Relaxed crystal structures

TlErS2 (R-3m), relaxed in r2SCAN:
{"group": "R-3m", "cell": {"a": 3.97, "c": 22.515}, "sites": [["Tl", "3a", 0, 0, 0], ["Er", "3b", 0, 0, 0.5], ["S", "6c", 0, 0, 0.232]]}
